Relaxed crystal structures

NbSnSb (Fmmm), relaxed in r2SCAN+rVV10:
{"group": "Fmmm", "cell": {"a": 9.792, "b": 9.426, "c": 5.69}, "sites": [["Nb", "8f", 0.25, 0.25, 0.25], ["Sb", "8g", 0.1493, 0, 0], ["Sn", "8h", 0, 0.3462, 0]]}

RbSn2Sb2 (R-3m), relaxed in r2SCAN+rVV10:
{"group": "R-3m", "cell": {"a": 4.337, "c": 31.724}, "sites": [["Rb", "3a", 0, 0, 0], ["Sn", "6c", 0, 0, 0.2032], ["Sb", "6c", 0, 0, 0.4181]]}

Na5SnSb4 (P4/m), relaxed in r2SCAN+rVV10:
{"group": "P4/m", "cell": {"a": 7.263, "c": 4.806}, "sites": [["Sn", "1a", 0, 0, 0], ["Sb", "4j", 0.3965, 0.1873, 0], ["Na", "1d", 0.5, 0.5, 0.5], ["Na", "4k", 0.1064, 0.3025, 0.5]]}

Na5SnSb4 (P4/m), relaxed in PBE:
{"group": "P4/m", "cell": {"a": 7.367, "c": 4.87}, "sites": [["Sn", "1a", 0, 0, 0], ["Sb", "4j", 0.3976, 0.1903, 0], ["Na", "1d", 0.5, 0.5, 0.5], ["Na", "4k", 0.106, 0.3021, 0.5]]}

Na3SnSb2 (Cmmm), relaxed in r2SCAN+rVV10:
{"group": "Cmmm", "cell": {"a": 13.789, "b": 4.578, "c": 4.8}, "sites": [["Sn", "2a", 0, 0, 0], ["Sb", "4g", 0.3381, 0, 0], ["Na", "2c", 0.5, 0, 0.5], ["Na", "4h", 0.17, 0, 0.5]]}

NaSb (P4/mmm), relaxed in r2SCAN+rVV10:
{"group": "P4/mmm", "cell": {"a": 3.25, "c": 4.78}, "sites": [["Sb", "1a", 0, 0, 0], ["Na", "1d", 0.5, 0.5, 0.5]]}

Na4SnSb3 (Amm2), relaxed in r2SCAN+rVV10:
{"group": "Amm2", "cell": {"a": 4.792, "b": 9.105, "c": 9.468}, "sites": [["Sn", "2a", 0, 0, 0.022], ["Sb", "2a", 0, 0, 0.5304], ["Sb", "4d", 0, 0.2474, 0.2386], ["Na", "2b", 0.5, 0, 0.2647], ["Na", "2b", 0.5, 0, 0.7637], ["Na", "4e", 0.5, 0.253, 1.0011]]}

Li4SnSb3 (P4/mmm), relaxed in PBE:
{"group": "P4/mmm", "cell": {"a": 6.35, "c": 4.296}, "sites": [["Li", "4j", 0.2523, 0.2523, 0], ["Sn", "1b", 0, 0, 0.5], ["Sb", "1d", 0.5, 0.5, 0.5], ["Sb", "2e", 0, 0.5, 0.5]]}

Li4SnSb3 (P4/mmm), relaxed in r2SCAN+rVV10:
{"group": "P4/mmm", "cell": {"a": 6.273, "c": 4.306}, "sites": [["Li", "4j", 0.2511, 0.2511, 0], ["Sn", "1b", 0, 0, 0.5], ["Sb", "1d", 0.5, 0.5, 0.5], ["Sb", "2e", 0, 0.5, 0.5]]}

Na4SnSb3 (Fmm2), relaxed in r2SCAN+rVV10:
{"group": "Fmm2", "cell": {"a": 9.612, "b": 9.099, "c": 9.538}, "sites": [["Sn", "4a", 0, 0, 0.021], ["Sb", "4a", 0, 0, 0.5363], ["Sb", "8c", 0, 0.2487, 0.2365], ["Na", "8d", 0.2479, 0, 0.2649], ["Na", "8b", 0.25, 0.25, 0.0009]]}

Na4SnSb3 (Pmm2), relaxed in r2SCAN+rVV10:
{"group": "Pmm2", "cell": {"a": 4.789, "b": 4.549, "c": 9.519}, "sites": [["Sn", "1a", 0, 0, 0.017], ["Sb", "1b", 0, 0.5, 0.2241], ["Sb", "1a", 0, 0, 0.5212], ["Sb", "1b", 0, 0.5, 0.7317], ["Na", "1d", 0.5, 0.5, 0.9912], ["Na", "1c", 0.5, 0, 0.259], ["Na", "1d", 0.5, 0.5, 0.4921], ["Na", "1c", 0.5, 0, 0.7533]]}

Na5SnSb4 (Cmmm), relaxed in r2SCAN+rVV10:
{"group": "Cmmm", "cell": {"a": 4.541, "b": 23.406, "c": 4.763}, "sites": [["Na", "2a", 0, 0, 0], ["Na", "4i", 0, 0.1991, 0], ["Na", "4i", 0, 0.398, 0], ["Sn", "2c", 0.5, 0, 0.5], ["Sb", "4j", 0, 0.0966, 0.5], ["Sb", "4j", 0, 0.2979, 0.5]]}

Na4SnSb3 (Pmm2), relaxed in r2SCAN+rVV10:
{"group": "Pmm2", "cell": {"a": 4.786, "b": 9.103, "c": 4.772}, "sites": [["Sn", "1a", 0, 0, 0.044], ["Sb", "1b", 0, 0.5, 0.0572], ["Sb", "2g", 0, 0.2471, 0.4651], ["Na", "1c", 0.5, 0, 0.5217], ["Na", "1d", 0.5, 0.5, 0.525], ["Na", "2h", 0.5, 0.2537, -0.0055]]}

Na4SnSb3 (Pmm2), relaxed in PBE:
{"group": "Pmm2", "cell": {"a": 4.862, "b": 4.619, "c": 9.716}, "sites": [["Sn", "1a", 0, 0, 0.016], ["Sb", "1b", 0, 0.5, 0.2196], ["Sb", "1a", 0, 0, 0.5208], ["Sb", "1b", 0, 0.5, 0.7262], ["Na", "1d", 0.5, 0.5, 0.989], ["Na", "1c", 0.5, 0, 0.2559], ["Na", "1d", 0.5, 0.5, 0.4898], ["Na", "1c", 0.5, 0, 0.7505]]}
